Relaxed crystal structures

FeNb2O7 (Cmmm), relaxed in r2SCAN+U+rVV10:
{"group": "Cmmm", "cell": {"a": 6.546, "b": 9.968, "c": 3.836}, "sites": [["Fe", "2a", 0, 0, 0], ["Nb", "4i", 0, 0.3134, 0], ["O", "2b", 0.5, 0, 0], ["O", "4j", 0, 0.2941, 0.5], ["O", "8p", 0.1829, 0.136, 0]]}

FeNb2O7 (C2/c), relaxed in r2SCAN+U+rVV10:
{"group": "C2/c", "cell": {"a": 16.888, "b": 4.87, "c": 5.48, "beta": 92.32}, "sites": [["Fe", "4d", 0.25, 0.25, 0.5], ["Nb", "8f", 0.1006, 0.2428, 0.1617], ["O", "8f", 0.2112, 0.4111, 0.2176], ["O", "8f", 0.1503, 0.0754, 0.5061], ["O", "8f", 0.0765, 0.561, 0.3906], ["O", "4e", 0, 0.0952, 0.25]]}

FeNb2O7 (P1), relaxed in r2SCAN+U+rVV10:
{"group": "P1", "cell": {"a": 7.591, "b": 10.376, "c": 11.286, "alpha": 110.12, "beta": 99.17, "gamma": 100.59}, "sites": [["Fe", "1a", 0, 0, 0], ["Fe", "1a", 0.0415, 0.9347, 0.2354], ["Fe", "1a", 0.2358, 0.6977, 0.2435], ["Fe", "1a", 0.5, 0.9987, 0.0042], ["Fe", "1a", 0.5505, 0.9252, 0.2381], ["Fe", "1a", 0.7382, 0.6908, 0.2446], ["Nb", "1a", 0.146, 0.3326, 0.2432], ["Nb", "1a", 0.1722, 0.0989, 0.5951], ["Nb", "1a", 0.295, 0.4719, 0.612], ["Nb", "1a", 0.3101, 0.2455, 0.9727], ["Nb", "1a", 0.3528, 0.8341, 0.6052], ["Nb", "1a", 0.4079, 0.6226, 0.9856], ["Nb", "1a", 0.647, 0.3261, 0.2459], ["Nb", "1a", 0.6672, 0.0988, 0.5961], ["Nb", "1a", 0.7939, 0.4699, 0.6156], ["Nb", "1a", 0.8096, 0.2466, 0.9721], ["Nb", "1a", 0.8574, 0.8354, 0.6049], ["Nb", "1a", 0.9061, 0.6267, 0.9865], ["O", "1a", 0.0251, 0.4501, 0.6205], ["O", "1a", 0.0677, 0.2313, 0.0189], ["O", "1a", 0.0726, 0.095, 0.1798], ["O", "1a", 0.1177, 0.0302, 0.4192], ["O", "1a", 0.1265, 0.8996, 0.6275], ["O", "1a", 0.1666, 0.6234, 0.0245], ["O", "1a", 0.1878, 0.51, 0.2355], ["O", "1a", 0.1943, 0.3735, 0.4174], ["O", "1a", 0.2405, 0.1702, 0.8018], ["O", "1a", 0.2567, 0.2888, 0.6289], ["O", "1a", 0.2578, 0.0348, 0.9867], ["O", "1a", 0.2885, 0.6616, 0.6207], ["O", "1a", 0.2935, 0.8824, 0.2387], ["O", "1a", 0.2969, 0.769, 0.4316], ["O", "1a", 0.3642, 0.5638, 0.8117], ["O", "1a", 0.3715, 0.4354, 0.0034], ["O", "1a", 0.3761, 0.2985, 0.1941], ["O", "1a", 0.4142, 0.0505, 0.6159], ["O", "1a", 0.4293, 0.9283, 0.8284], ["O", "1a", 0.475, 0.8311, 0.0382], ["O", "1a", 0.4786, 0.7121, 0.2138], ["O", "1a", 0.5305, 0.491, 0.598], ["O", "1a", 0.5644, 0.2181, 0.0184], ["O", "1a", 0.5725, 0.0901, 0.183], ["O", "1a", 0.6085, 0.0268, 0.4183], ["O", "1a", 0.6245, 0.8882, 0.6283], ["O", "1a", 0.6717, 0.6306, 0.0399], ["O", "1a", 0.6901, 0.5014, 0.2385], ["O", "1a", 0.6962, 0.2866, 0.6266], ["O", "1a", 0.7117, 0.3681, 0.4197], ["O", "1a", 0.7452, 0.1687, 0.7999], ["O", "1a", 0.7638, 0.031, 0.9791], ["O", "1a", 0.7781, 0.8896, 0.2415], ["O", "1a", 0.7968, 0.7709, 0.4311], ["O", "1a", 0.8343, 0.5618, 0.8112], ["O", "1a", 0.8492, 0.6628, 0.6183], ["O", "1a", 0.8597, 0.4354, 0.0031], ["O", "1a", 0.8753, 0.2952, 0.1889], ["O", "1a", 0.9136, 0.0581, 0.6114], ["O", "1a", 0.9315, 0.932, 0.8254], ["O", "1a", 0.9705, 0.8291, 0.034], ["O", "1a", 0.9907, 0.7188, 0.2136]]}

FeNb2O7 (P-1), relaxed in r2SCAN+U+rVV10:
{"group": "P-1", "cell": {"a": 35.306, "b": 4.693, "c": 5.617, "alpha": 90.94, "beta": 86.14, "gamma": 86.47}, "sites": [["Fe", "2i", 0.1239, 0.1972, 0.4628], ["Fe", "2i", 0.1943, 0.1642, 0.0939], ["Fe", "2i", 0.2671, 0.1442, 0.3939], ["Fe", "2i", 0.3374, 0.1122, 0.0219], ["Nb", "2i", 0.0463, 0.2209, 0.1576], ["Nb", "2i", 0.0513, 0.7338, 0.652], ["Nb", "2i", 0.1253, 0.6764, 0.9733], ["Nb", "2i", 0.195, 0.676, 0.5698], ["Nb", "2i", 0.2644, 0.6376, 0.9148], ["Nb", "2i", 0.3359, 0.6103, 0.5438], ["Nb", "2i", 0.4078, 0.0323, 0.3178], ["Nb", "2i", 0.4164, 0.5417, 0.8216], ["O", "2i", -0.0017, 0.0789, 0.2443], ["O", "2i", 0.0359, 0.5217, 0.408], ["O", "2i", 0.0364, 0.4466, 0.912], ["O", "2i", 0.0745, 0.0153, 0.4531], ["O", "2i", 0.0759, 0.9261, 0.9556], ["O", "2i", 0.1015, 0.4198, 0.1751], ["O", "2i", 0.1012, 0.5045, 0.678], ["O", "2i", 0.1475, -0.0523, 0.1693], ["O", "2i", 0.1491, 0.9159, 0.6715], ["O", "2i", 0.1713, 0.4088, 0.3837], ["O", "2i", 0.1712, 0.4474, 0.8817], ["O", "2i", 0.2189, 0.9279, 0.361], ["O", "2i", 0.219, 0.8822, 0.8619], ["O", "2i", 0.2418, 0.3802, 0.1246], ["O", "2i", 0.241, 0.4274, 0.6238], ["O", "2i", 0.2891, 0.8979, 0.0977], ["O", "2i", 0.2896, 0.8515, 0.5988], ["O", "2i", 0.3142, 0.3459, 0.326], ["O", "2i", 0.3112, 0.3884, 0.8169], ["O", "2i", 0.3602, 0.8659, 0.3047], ["O", "2i", 0.3582, 0.8162, 0.8009], ["O", "2i", 0.3862, 0.3038, 0.0461], ["O", "2i", 0.3861, 0.3677, 0.5398], ["O", "2i", 0.4311, 0.811, 0.0613], ["O", "2i", 0.4276, 0.8298, 0.5552], ["O", "2i", 0.4579, 0.3336, 0.7726], ["O", "2i", 0.4644, 0.2957, 0.2789], ["O", "2i", 0.4956, 0.1783, 0.2372]]}

FeNb2O7 (P-1), relaxed in r2SCAN+U+rVV10:
{"group": "P-1", "cell": {"a": 17.326, "b": 4.74, "c": 5.609, "alpha": 90.4, "beta": 86.87, "gamma": 89.59}, "sites": [["Fe", "2i", 0.2846, 0.0037, 0.2169], ["Fe", "2i", 0.4273, -0.0091, 0.8451], ["Nb", "2i", 0.1314, 0.0005, 0.9053], ["Nb", "2i", 0.1362, 0.5068, 0.4], ["Nb", "2i", 0.2879, 0.4827, 0.7216], ["Nb", "2i", 0.4286, 0.5063, 0.3246], ["O", "2i", 0.027, 0.8885, 0.996], ["O", "2i", 0.0285, 0.6, 0.4828], ["O", "2i", 0.1102, 0.3092, 0.1379], ["O", "2i", 0.1091, 0.1984, 0.6473], ["O", "2i", 0.183, 0.8116, 0.2116], ["O", "2i", 0.1853, 0.6971, 0.7104], ["O", "2i", 0.2414, 0.2087, 0.9203], ["O", "2i", 0.239, 0.3012, 0.4243], ["O", "2i", 0.3323, 0.758, 0.9213], ["O", "2i", 0.3358, 0.7288, 0.4248], ["O", "2i", 0.3813, 0.2305, 0.1376], ["O", "2i", 0.3805, 0.269, 0.634], ["O", "2i", 0.477, 0.7707, 0.1185], ["O", "2i", 0.4779, 0.7192, 0.6187]]}

FeNb2O7 (P-1), relaxed in r2SCAN+U+rVV10:
{"group": "P-1", "cell": {"a": 8.291, "b": 7.545, "c": 9.564, "alpha": 90.06, "beta": 99.17, "gamma": 76.9}, "sites": [["Nb", "2i", 0.2187, 0.196, 0.1084], ["Nb", "2i", 0.2187, 0.6947, 0.1083], ["Fe", "2i", 0.3505, 0.1638, 0.4465], ["Fe", "2i", 0.3492, 0.663, 0.4473], ["Nb", "2i", 0.4372, 0.1404, 0.7715], ["Nb", "2i", 0.4362, 0.6404, 0.7715], ["O", "2i", 0.0002, 0.2504, -0.0002], ["O", "2i", 0.4854, 0.1291, 0.2276], ["O", "2i", 0.4853, 0.6289, 0.2247], ["O", "2i", 0.1706, 0.2136, 0.286], ["O", "2i", 0.1707, 0.7011, 0.286], ["O", "2i", 0.5818, 0.1039, 0.5797], ["O", "2i", 0.5797, 0.6038, 0.5802], ["O", "2i", 0.2655, 0.187, 0.6227], ["O", "2i", 0.264, 0.6814, 0.6231], ["O", "2i", 0.7102, 0.0723, 0.8826], ["O", "2i", 0.7071, 0.5733, 0.8876], ["O", "2i", 0.3355, 0.1633, 0.9258], ["O", "2i", 0.3339, 0.6686, 0.9254], ["O", "2i", 0.97, 0.0077, 0.5536]]}

Fe2Nb4O13 (P-1), relaxed in r2SCAN+U+rVV10:
{"group": "P-1", "cell": {"a": 16.446, "b": 4.714, "c": 5.614, "alpha": 90.34, "beta": 96.34, "gamma": 81.31}, "sites": [["Fe", "2i", 0.2693, 0.1174, 0.6026], ["Fe", "2i", 0.4224, 0.0301, 0.3077], ["Nb", "2i", 0.1008, 0.1881, 0.2102], ["Nb", "2i", 0.1114, 0.6965, 0.7078], ["Nb", "2i", 0.2721, 0.5956, 0.115], ["Nb", "2i", 0.4231, 0.545, 0.7892], ["O", "2i", -0.0034, 0.0817, 0.244], ["O", "2i", 0.0784, 0.4984, 0.4466], ["O", "2i", 0.0792, 0.4214, 0.9523], ["O", "2i", 0.162, 0.9664, 0.5371], ["O", "2i", 0.1645, 0.8746, 0.0407], ["O", "2i", 0.2208, 0.3513, 0.2891], ["O", "2i", 0.22, 0.438, 0.7916], ["O", "2i", 0.3204, 0.8488, 0.3348], ["O", "2i", 0.3237, 0.8171, 0.8392], ["O", "2i", 0.3724, 0.2946, 0.5762], ["O", "2i", 0.3715, 0.3338, 0.0732], ["O", "2i", 0.4752, 0.7826, 0.6066], ["O", "2i", 0.4764, 0.7323, 0.1067]]}

FeNb2O7 (P-1), relaxed in r2SCAN+U+rVV10:
{"group": "P-1", "cell": {"a": 35.832, "b": 4.734, "c": 5.547, "alpha": 90.33, "beta": 84.38, "gamma": 91.47}, "sites": [["Fe", "2i", 0.256, -0.0632, 0.3364], ["Fe", "2i", 0.3257, -0.0551, 0.9432], ["Fe", "2i", 0.3959, -0.0277, 0.2424], ["Fe", "2i", 0.4651, -0.0103, 0.8479], ["Nb", "2i", 0.0862, 0.4267, 0.7015], ["Nb", "2i", 0.0833, 0.8603, 0.2016], ["Nb", "2i", 0.1803, 0.9087, 1.0444], ["Nb", "2i", 0.1839, 0.4213, 0.5366], ["Nb", "2i", 0.2574, 0.4181, 0.8448], ["Nb", "2i", 0.326, 0.4569, 0.4239], ["Nb", "2i", 0.3956, 0.4666, 0.7576], ["Nb", "2i", 0.4652, 0.4937, 0.3332], ["O", "2i", -0.014, -0.062, 0.7563], ["O", "2i", 0.0105, 0.1179, 0.7434], ["O", "2i", 0.0606, 0.6007, 0.4224], ["O", "2i", 0.0608, 0.6837, 0.9178], ["O", "2i", 0.0877, 0.1191, 0.4589], ["O", "2i", 0.0883, 0.1803, 0.9594], ["O", "2i", 0.1333, 0.7305, 0.1394], ["O", "2i", 0.1356, 0.5763, 0.6427], ["O", "2i", 0.1685, 0.1983, 0.2965], ["O", "2i", 0.1689, 0.1286, 0.8011], ["O", "2i", 0.2076, 0.7191, 0.3332], ["O", "2i", 0.2088, 0.6328, 0.8344], ["O", "2i", 0.2337, 0.1426, 1.0513], ["O", "2i", 0.2336, 0.2268, 0.5544], ["O", "2i", 0.2795, 0.7019, 1.0353], ["O", "2i", 0.281, 0.6684, 0.5369], ["O", "2i", 0.3027, 0.1762, 0.2425], ["O", "2i", 0.3025, 0.2179, 0.7411], ["O", "2i", 0.3498, 0.728, 0.2098], ["O", "2i", 0.3503, 0.6806, 0.7095], ["O", "2i", 0.372, 0.1934, 0.9704], ["O", "2i", 0.3714, 0.2435, 0.471], ["O", "2i", 0.4192, 0.7459, 0.9402], ["O", "2i", 0.42, 0.7021, 0.4416], ["O", "2i", 0.4417, 0.2149, 0.1497], ["O", "2i", 0.4409, 0.2591, 0.6484], ["O", "2i", 0.4888, 0.7666, 0.1196], ["O", "2i", 0.4895, 0.7198, 0.618]]}

FeNb2O7 (P2/c), relaxed in r2SCAN+U+rVV10:
{"group": "P2/c", "cell": {"a": 16.962, "b": 4.721, "c": 5.613, "beta": 91.99}, "sites": [["Fe", "4g", 0.2506, 0.244, 0.4931], ["Nb", "4g", 0.1002, 0.2478, 0.1711], ["Nb", "4g", 0.3993, 0.2511, 0.1533], ["O", "4g", 0.2064, 0.4539, 0.2371], ["O", "4g", 0.153, 0.0564, 0.4912], ["O", "4g", 0.0721, 0.5497, 0.411], ["O", "4g", 0.2959, 0.0194, 0.1872], ["O", "4g", 0.3468, 0.443, 0.4687], ["O", "4g", 0.4283, 0.9499, 0.4003], ["O", "2e", 0, 0.0855, 0.25], ["O", "2f", 0.5, 0.4107, 0.25]]}

FeNb2O7 (P-1), relaxed in r2SCAN+U+rVV10:
{"group": "P-1", "cell": {"a": 3.796, "b": 6.562, "c": 10.473, "alpha": 79.08, "beta": 88.96, "gamma": 73.34}, "sites": [["Fe", "2i", 0.2134, 0.082, 0.3816], ["Nb", "2i", 0.0839, 0.3227, 0.6411], ["Nb", "2i", 0.1451, 0.2097, 0.0188], ["O", "2i", 0.0663, 0.3751, 0.4169], ["O", "2i", 0.0893, 0.2934, 0.8153], ["O", "2i", 0.1775, 0.1656, 0.1939], ["O", "2i", 0.2453, 0.0037, 0.592], ["O", "2i", 0.3041, 0.8903, 0.9985], ["O", "2i", 0.3159, 0.5032, 0.9825], ["O", "2i", 0.3811, 0.7468, 0.376]]}
